Relaxed structures from a DFT study of cyclo[C(CCH)CCCHCH] adsorbed on Ir(211)

They can include metastable forms and reference structures, such as a clean host or a free molecule. Learned potentials proposed many of the starting structures, and made any amorphous part.

A slab (C7H3Ir72), relaxed in rev-vdW-DF2 with the first 36 atoms held:
82
Lattice="10.5678 0 0 -2.1136 10.3543 0 0 0 25" pbc="T T F"
Ir 9.511 0.863 6
Ir 7.397 2.589 6
Ir 5.284 4.314 6
Ir 3.17 6.04 6
Ir 1.057 7.766 6
Ir -1.057 9.492 6
Ir 3.523 0 6.788
Ir 1.409 1.726 6.788
Ir -0.705 3.451 6.788
Ir 7.75 5.177 6.788
Ir 5.636 6.903 6.788
Ir 3.523 8.629 6.788
Ir 5.988 0.863 7.575
Ir 3.875 2.589 7.575
Ir 1.761 4.314 7.575
Ir -0.352 6.04 7.575
Ir 8.102 7.766 7.575
Ir 5.988 9.492 7.575
Ir 0 0 8.363
Ir 8.454 1.726 8.363
Ir 6.341 3.451 8.363
Ir 4.227 5.177 8.363
Ir 2.114 6.903 8.363
Ir 0 8.629 8.363
Ir 2.466 0.863 9.151
Ir 0.352 2.589 9.151
Ir 8.806 4.314 9.151
Ir 6.693 6.04 9.151
Ir 4.579 7.766 9.151
Ir 2.466 9.492 9.151
Ir 7.045 0 9.938
Ir 4.932 1.726 9.938
Ir 2.818 3.451 9.938
Ir 0.705 5.177 9.938
Ir -1.409 6.903 9.938
Ir 7.045 8.629 9.938
Ir 9.494 0.845 10.725
Ir 7.383 2.57 10.737
Ir 5.27 4.294 10.726
Ir 3.157 6.02 10.718
Ir 1.048 7.756 10.708
Ir -1.074 9.474 10.718
Ir 1.392 1.707 11.444
Ir 9.846 3.414 11.448
Ir 7.716 5.153 11.448
Ir 5.621 6.883 11.444
Ir 3.502 8.598 11.468
Ir 1.383 10.328 11.468
Ir -0.329 6.07 12.242
Ir 5.985 0.858 12.251
Ir 3.89 2.593 12.269
Ir 1.759 4.319 12.256
Ir 8.107 7.765 12.256
Ir 5.989 9.507 12.269
Ir 10.547 0.008 13.132
Ir 4.239 5.158 13.132
Ir 2.112 6.888 13.146
Ir -0.014 8.625 13.146
Ir 8.454 1.754 13.31
Ir 6.368 3.456 13.31
Ir 8.867 4.39 13.706
Ir 2.422 0.834 13.785
Ir 0.394 2.546 13.772
Ir 6.642 6.072 13.772
Ir 4.559 7.717 13.785
Ir 2.427 9.444 13.767
Ir 2.761 3.38 14.499
Ir 6.986 8.558 14.5
Ir 4.815 1.615 14.551
Ir 0.691 5.14 14.591
Ir 9.126 6.883 14.591
Ir 4.846 10.218 14.551
C 7.401 2.588 14.994
C 6.569 1.573 15.671
C 8.883 4.406 15.708
C 8.037 3.367 16.095
C -0.819 5.47 16.051
C 6.723 1.766 17.092
H -0.559 5.789 17.071
C 7.589 2.824 17.331
H 6.228 1.165 17.853
H 7.885 3.191 18.314

A slab (C7H3Ir72), relaxed in rev-vdW-DF2 with the first 36 atoms held:
82
Lattice="10.5678 0 0 -2.1136 10.3543 0 0 0 25" pbc="T T F"
Ir 9.511 0.863 6
Ir 7.397 2.589 6
Ir 5.284 4.314 6
Ir 3.17 6.04 6
Ir 1.057 7.766 6
Ir -1.057 9.492 6
Ir 3.523 0 6.788
Ir 1.409 1.726 6.788
Ir -0.705 3.451 6.788
Ir 7.75 5.177 6.788
Ir 5.636 6.903 6.788
Ir 3.523 8.629 6.788
Ir 5.988 0.863 7.575
Ir 3.875 2.589 7.575
Ir 1.761 4.314 7.575
Ir -0.352 6.04 7.575
Ir 8.102 7.766 7.575
Ir 5.988 9.492 7.575
Ir 0 0 8.363
Ir 8.454 1.726 8.363
Ir 6.341 3.451 8.363
Ir 4.227 5.177 8.363
Ir 2.114 6.903 8.363
Ir 0 8.629 8.363
Ir 2.466 0.863 9.151
Ir 0.352 2.589 9.151
Ir 8.806 4.314 9.151
Ir 6.693 6.04 9.151
Ir 4.579 7.766 9.151
Ir 2.466 9.492 9.151
Ir 7.045 0 9.938
Ir 4.932 1.726 9.938
Ir 2.818 3.451 9.938
Ir 0.705 5.177 9.938
Ir -1.409 6.903 9.938
Ir 7.045 8.629 9.938
Ir 9.509 0.843 10.724
Ir 7.387 2.566 10.716
Ir 5.268 4.295 10.701
Ir 3.145 6.026 10.696
Ir 1.038 7.751 10.709
Ir -1.069 9.475 10.723
Ir 3.49 8.631 11.435
Ir 1.399 1.699 11.463
Ir 9.852 3.42 11.468
Ir 7.718 5.162 11.485
Ir 5.602 6.883 11.46
Ir 1.398 10.33 11.462
Ir 6.01 0.861 12.308
Ir 3.896 2.573 12.26
Ir 1.782 4.306 12.264
Ir -0.343 6.048 12.254
Ir 8.098 7.757 12.264
Ir 5.997 9.505 12.263
Ir 8.472 1.696 13.135
Ir 6.406 3.408 13.063
Ir 4.219 5.183 13.108
Ir 2.116 6.902 13.111
Ir 0.014 8.631 13.155
Ir -2.104 10.342 13.161
Ir 4.529 7.753 13.744
Ir 2.478 0.851 13.79
Ir 0.353 2.573 13.793
Ir 8.839 4.296 13.794
Ir 2.457 9.478 13.77
Ir 6.74 5.966 13.866
Ir 0.673 5.11 14.5
Ir 9.155 6.824 14.503
Ir 4.942 1.77 14.589
Ir 2.793 3.385 14.56
Ir 7.032 8.592 14.55
Ir 4.859 10.198 14.678
C 4.954 4.939 14.946
C 4.738 3.625 15.594
C 5.219 7.364 15.588
C 5.246 5.954 15.962
C 5.524 8.685 16.047
C 4.955 3.907 17.008
H 5.743 8.966 17.087
C 5.298 5.237 17.211
H 4.875 3.162 17.799
H 5.516 5.688 18.178

A slab (C7H3Ir72), relaxed in rev-vdW-DF2 with the first 36 atoms held:
82
Lattice="10.5678 0 0 -2.1136 10.3543 0 0 0 25" pbc="T T F"
Ir 9.511 0.863 6
Ir 7.397 2.589 6
Ir 5.284 4.314 6
Ir 3.17 6.04 6
Ir 1.057 7.766 6
Ir -1.057 9.492 6
Ir 3.523 0 6.788
Ir 1.409 1.726 6.788
Ir -0.705 3.451 6.788
Ir 7.75 5.177 6.788
Ir 5.636 6.903 6.788
Ir 3.523 8.629 6.788
Ir 5.988 0.863 7.575
Ir 3.875 2.589 7.575
Ir 1.761 4.314 7.575
Ir -0.352 6.04 7.575
Ir 8.102 7.766 7.575
Ir 5.988 9.492 7.575
Ir 0 0 8.363
Ir 8.454 1.726 8.363
Ir 6.341 3.451 8.363
Ir 4.227 5.177 8.363
Ir 2.114 6.903 8.363
Ir 0 8.629 8.363
Ir 2.466 0.863 9.151
Ir 0.352 2.589 9.151
Ir 8.806 4.314 9.151
Ir 6.693 6.04 9.151
Ir 4.579 7.766 9.151
Ir 2.466 9.492 9.151
Ir 7.045 0 9.938
Ir 4.932 1.726 9.938
Ir 2.818 3.451 9.938
Ir 0.705 5.177 9.938
Ir -1.409 6.903 9.938
Ir 7.045 8.629 9.938
Ir 9.505 0.837 10.726
Ir 7.394 2.557 10.698
Ir 5.271 4.297 10.694
Ir 3.148 6.028 10.705
Ir 1.03 7.756 10.711
Ir -1.067 9.48 10.719
Ir 3.489 8.63 11.432
Ir 1.4 1.705 11.465
Ir 9.854 3.419 11.464
Ir 7.727 5.15 11.45
Ir 5.609 6.881 11.472
Ir 1.397 10.34 11.463
Ir 5.998 0.858 12.291
Ir 3.889 2.586 12.267
Ir 1.786 4.319 12.269
Ir -0.35 6.054 12.257
Ir 8.093 7.784 12.274
Ir 5.997 9.496 12.287
Ir 6.412 3.391 13.013
Ir 8.473 1.686 13.134
Ir 4.239 5.185 13.129
Ir 2.102 6.906 13.106
Ir 0 8.64 13.166
Ir -2.1 10.343 13.162
Ir 2.481 0.864 13.798
Ir 0.355 2.58 13.782
Ir 8.839 4.276 13.784
Ir 6.777 5.886 13.828
Ir 4.473 7.776 13.753
Ir 2.439 9.503 13.774
Ir 0.652 5.121 14.499
Ir 9.112 6.808 14.503
Ir 4.986 1.864 14.604
Ir 2.763 3.439 14.591
Ir 6.903 8.44 14.595
Ir 4.837 10.26 14.651
C 5.254 5.114 14.998
C 4.751 3.771 15.481
C 5.141 7.554 15.671
C 4.845 6.154 15.997
C 5.366 8.879 16.11
C 3.919 4.117 16.618
C 4.028 5.524 16.928
H 5.591 9.185 17.14
H 3.495 3.393 17.314
H 3.512 6.006 17.759

A slab (C7H3Ir72), relaxed in rev-vdW-DF2 with the first 36 atoms held:
82
Lattice="10.5678 0 0 -2.1136 10.3543 0 0 0 25" pbc="T T F"
Ir 9.511 0.863 6
Ir 7.397 2.589 6
Ir 5.284 4.314 6
Ir 3.17 6.04 6
Ir 1.057 7.766 6
Ir -1.057 9.492 6
Ir 3.523 0 6.788
Ir 1.409 1.726 6.788
Ir -0.705 3.451 6.788
Ir 7.75 5.177 6.788
Ir 5.636 6.903 6.788
Ir 3.523 8.629 6.788
Ir 5.988 0.863 7.575
Ir 3.875 2.589 7.575
Ir 1.761 4.314 7.575
Ir -0.352 6.04 7.575
Ir 8.102 7.766 7.575
Ir 5.988 9.492 7.575
Ir 0 0 8.363
Ir 8.454 1.726 8.363
Ir 6.341 3.451 8.363
Ir 4.227 5.177 8.363
Ir 2.114 6.903 8.363
Ir 0 8.629 8.363
Ir 2.466 0.863 9.151
Ir 0.352 2.589 9.151
Ir 8.806 4.314 9.151
Ir 6.693 6.04 9.151
Ir 4.579 7.766 9.151
Ir 2.466 9.492 9.151
Ir 7.045 0 9.938
Ir 4.932 1.726 9.938
Ir 2.818 3.451 9.938
Ir 0.705 5.177 9.938
Ir -1.409 6.903 9.938
Ir 7.045 8.629 9.938
Ir 9.495 0.844 10.701
Ir 7.372 2.575 10.696
Ir 5.265 4.299 10.709
Ir 3.158 6.023 10.723
Ir 1.054 7.746 10.724
Ir -1.067 9.469 10.716
Ir 7.718 5.18 11.436
Ir 1.378 1.711 11.485
Ir 9.829 3.432 11.46
Ir 5.625 6.879 11.462
Ir 3.512 8.602 11.463
Ir 1.397 10.323 11.468
Ir 6.009 0.854 12.264
Ir 3.884 2.596 12.254
Ir 1.757 4.306 12.264
Ir -0.343 6.054 12.263
Ir 8.123 7.764 12.308
Ir 6.01 9.475 12.26
Ir 8.446 1.732 13.108
Ir 6.344 3.451 13.111
Ir 0.017 8.599 13.135
Ir -2.048 10.312 13.064
Ir 4.241 5.18 13.155
Ir 2.123 6.891 13.161
Ir 8.756 4.301 13.744
Ir 2.498 0.845 13.794
Ir 6.684 6.027 13.77
Ir 4.591 7.754 13.79
Ir 2.467 9.476 13.793
Ir 0.4 2.516 13.865
Ir 4.9 1.658 14.5
Ir 2.814 3.373 14.503
Ir 0.692 5.142 14.55
Ir 7.055 8.673 14.589
Ir 4.906 10.288 14.56
Ir 9.086 6.747 14.678
C 9.179 1.486 14.946
C 8.964 0.173 15.595
C 9.447 3.911 15.588
C 9.475 2.501 15.961
C -0.817 5.232 16.047
C 9.183 0.454 17.009
H -0.598 5.513 17.087
C 9.529 1.783 17.211
H 6.99 10.063 17.799
H 9.75 2.234 18.178
